Relaxed structures from a DFT study of the aqueous equilibrium [WO2(OH)2(H2O)2] + C9H7NO ⇌ [WO2(C9H6NO)(OH)(H2O)] + 2 H2O; ligand, in any protonation state: 8-hydroxyquinolinate

They can include metastable forms and fragments. Learned potentials proposed many of the starting structures.

A dissolved species (9 C, 9 H, 1 N, 5 O and 1 W atoms, singlet), relaxed in B3LYP-D4 in a continuum of water:
25
pbc="F F F"
W 1.138 2.321 0.554
O 0.109 1.841 -1.094
C -0.615 0.718 -1.22
C -1.382 0.396 -2.325
C -2.104 -0.825 -2.34
C -2.065 -1.714 -1.281
C -1.28 -1.408 -0.137
C -1.147 -2.227 1.014
C -0.345 -1.813 2.061
C 0.336 -0.579 1.977
N 0.224 0.209 0.915
C -0.561 -0.184 -0.125
H -1.43 1.082 -3.173
H -2.708 -1.061 -3.22
H -2.627 -2.65 -1.308
H -1.679 -3.18 1.06
H -0.223 -2.424 2.957
H 0.981 -0.23 2.785
O 2.222 1.85 2.072
O 2.062 3.558 -0.259
O 2.715 0.843 -0.448
O -0.103 3.154 1.435
H 3.053 1.377 1.906
H 2.894 1.055 -1.379
H 2.536 -0.112 -0.427

A dissolved species (9 C, 7 H, 1 N, 4 O and 1 W atoms, singlet), relaxed in B3LYP-D4 in a continuum of water:
22
pbc="F F F"
W 1.323 -1.065 2.199
O -0.636 -1.069 1.746
C -1.126 -0.508 0.625
C -2.458 -0.461 0.264
C -2.822 0.169 -0.957
C -1.885 0.737 -1.801
C -0.508 0.7 -1.447
C 0.561 1.237 -2.208
C 1.859 1.127 -1.74
C 2.113 0.485 -0.512
N 1.126 -0.025 0.219
C -0.156 0.072 -0.226
H -3.218 -0.903 0.911
H -3.88 0.199 -1.229
H -2.183 1.216 -2.735
H 0.35 1.732 -3.159
H 2.7 1.53 -2.307
H 3.127 0.385 -0.122
O 2.534 -2.085 1.492
O 2.067 0.36 2.851
O 0.855 -2.102 3.733
H 0.257 -1.733 4.404

A dissolved species (9 C, 9 H, 1 N, 5 O and 1 W atoms, singlet), relaxed in B3LYP-D4 in a continuum of water:
25
pbc="F F F"
W -0.637 -2.616 -1.71
O 0.544 -1.769 -0.341
C 0.448 -0.92 0.682
C 0.457 -1.361 2
C 0.424 -0.448 3.078
C 0.383 0.915 2.862
C 0.363 1.41 1.533
C 0.322 2.793 1.22
C 0.296 3.221 -0.094
C 0.3 2.264 -1.119
N 0.343 0.967 -0.833
C 0.382 0.486 0.447
H 0.504 -2.436 2.186
H 0.437 -0.839 4.098
H 0.366 1.624 3.691
H 0.309 3.517 2.039
H 0.265 4.28 -0.351
H 0.262 2.527 -2.177
O 0.002 -0.968 -2.683
O 0.209 -4.14 -1.717
O -1.603 -2.955 -3.361
O -2.008 -2.655 -0.629
H 0.291 0.27 -1.624
H -0.362 -0.836 -3.571
H -2.298 -2.332 -3.628

A dissolved species (9 C, 9 H, 1 N, 5 O and 1 W atoms, singlet), relaxed in B3LYP-D4 in a continuum of water:
25
pbc="F F F"
W -0.194 2.587 -0.315
O -0.776 1.192 -1.627
C -0.845 -0.116 -1.342
C -1.286 -1.092 -2.218
C -1.312 -2.447 -1.796
C -0.904 -2.829 -0.531
C -0.441 -1.845 0.385
C 0.006 -2.096 1.708
C 0.436 -1.046 2.497
C 0.43 0.268 1.979
N 0.01 0.531 0.748
C -0.419 -0.492 -0.041
H -1.613 -0.815 -3.222
H -1.667 -3.203 -2.499
H -0.931 -3.875 -0.221
H 0.006 -3.12 2.09
H 0.786 -1.21 3.517
H 0.772 1.115 2.576
O 0.87 3.198 1.167
O 0.094 3.786 -1.551
O 1.916 1.72 -1.009
O -1.734 2.975 0.382
H 1.837 3.149 1.104
H 2.482 2.391 -1.425
H 2.477 1.275 -0.352

A dissolved species with 12 outer waters (9 C, 33 H, 1 N, 17 O and 1 W atoms, singlet), relaxed in B3LYP-D4 in a continuum of water:
61
pbc="F F F"
W -0.655 1.667 2.6
O -2.264 1.031 1.536
C -2.74 -0.219 1.608
C -3.839 -0.683 0.905
C -4.232 -2.04 1.042
C -3.548 -2.924 1.855
C -2.417 -2.472 2.588
C -1.623 -3.273 3.449
C -0.542 -2.714 4.102
C -0.236 -1.349 3.906
N -0.962 -0.58 3.108
C -2.03 -1.113 2.456
H -4.392 -0.006 0.253
H -5.103 -2.387 0.48
H -3.861 -3.966 1.947
H -1.876 -4.328 3.585
H 0.086 -3.307 4.769
H 0.616 -0.882 4.401
O 1.039 1.444 3.396
O -0.511 3.123 1.626
O 0.387 0.523 0.891
O -1.525 2.159 4.025
H 1.894 1.124 2.978
H -0.195 0.225 0.138
H 0.901 -0.293 1.145
O -3.099 2.637 -0.654
H -2.794 2.079 0.092
H -2.394 2.555 -1.322
O 3.313 0.575 2.353
H 2.989 -0.312 2.083
H 3.311 1.082 1.51
O 3.411 0.432 -2.254
H 4.23 0.633 -2.732
H 2.672 0.567 -2.904
O -1.075 -0.349 -1.154
H -0.625 -0.982 -1.768
H -1.94 -0.729 -0.936
O 2.655 1.875 -0.04
H 2.986 1.391 -0.833
H 1.825 1.409 0.206
O -0.731 2.082 -2.428
H -0.883 1.248 -1.929
H -0.201 2.663 -1.826
O 0.427 -1.753 -2.909
H 0.711 -0.94 -3.401
H 0.064 -2.362 -3.569
O 1.921 -1.614 1.34
H 2.177 -1.856 0.407
H 1.54 -2.408 1.745
O 2.631 -2.044 -1.218
H 1.833 -2.107 -1.788
H 3.051 -1.211 -1.528
O 1.216 0.673 -3.835
H 1.296 0.949 -4.779
H 0.545 1.269 -3.421
O 0.699 3.75 -0.771
H 1.523 3.235 -0.627
H 0.215 3.619 0.077
O 1.492 1.391 -6.485
H 0.639 1.581 -6.908
H 1.999 2.213 -6.585

A dissolved species with 12 outer waters (9 C, 33 H, 1 N, 17 O and 1 W atoms, singlet), relaxed in B3LYP-D4 in a continuum of water:
61
pbc="F F F"
W -0.939 1.026 0.355
O -1.568 0.026 -1.271
C -1.95 -1.255 -1.243
C -2.307 -2 -2.353
C -2.693 -3.355 -2.189
C -2.724 -3.965 -0.948
C -2.363 -3.221 0.208
C -2.348 -3.72 1.536
C -1.968 -2.891 2.576
C -1.593 -1.557 2.306
N -1.603 -1.067 1.074
C -1.98 -1.866 0.04
H -2.287 -1.542 -3.344
H -2.971 -3.927 -3.078
H -3.023 -5.009 -0.84
H -2.634 -4.758 1.724
H -1.945 -3.25 3.605
H -1.271 -0.885 3.102
O -0.161 1.163 2.062
O -0.083 2.241 -0.607
O 0.837 -0.277 0.008
O -2.485 1.746 0.766
H 0.826 1.011 2.224
H 1.187 -0.344 -0.922
H 0.919 -1.19 0.387
O -0.238 4.914 0.198
H -0.186 4.012 -0.183
H -0.922 4.819 0.9
O 1.306 -2.821 0.688
H 0.61 -3.301 1.163
H 1.231 -3.086 -0.265
O 0.741 1.836 -3.226
H 0.395 2.038 -2.326
H -0.048 1.698 -3.771
O 2.407 5.147 0.85
H 1.434 5.155 0.657
H 2.785 5.827 0.272
O 1.148 -3.119 -2.005
H 1.787 -3.716 -2.421
H 1.443 -2.213 -2.253
O -2.243 4.26 2.046
H -3.068 4.76 1.953
H -2.429 3.388 1.635
O 1.952 -0.483 -2.409
H 1.551 0.316 -2.833
H 2.815 -0.188 -2.033
O 4.073 0.37 -0.869
H 3.695 1.225 -0.548
H 4.972 0.571 -1.168
O 3.635 -1.288 1.392
H 3.829 -0.807 0.558
H 2.9 -1.894 1.173
O 2.662 2.514 0.108
H 1.742 2.386 -0.207
H 2.711 3.475 0.332
O 2.43 1.016 2.43
H 2.615 1.6 1.656
H 2.824 0.151 2.166
O -4.847 0.195 0.505
H -4.559 -0.615 0.059
H -4.027 0.723 0.6
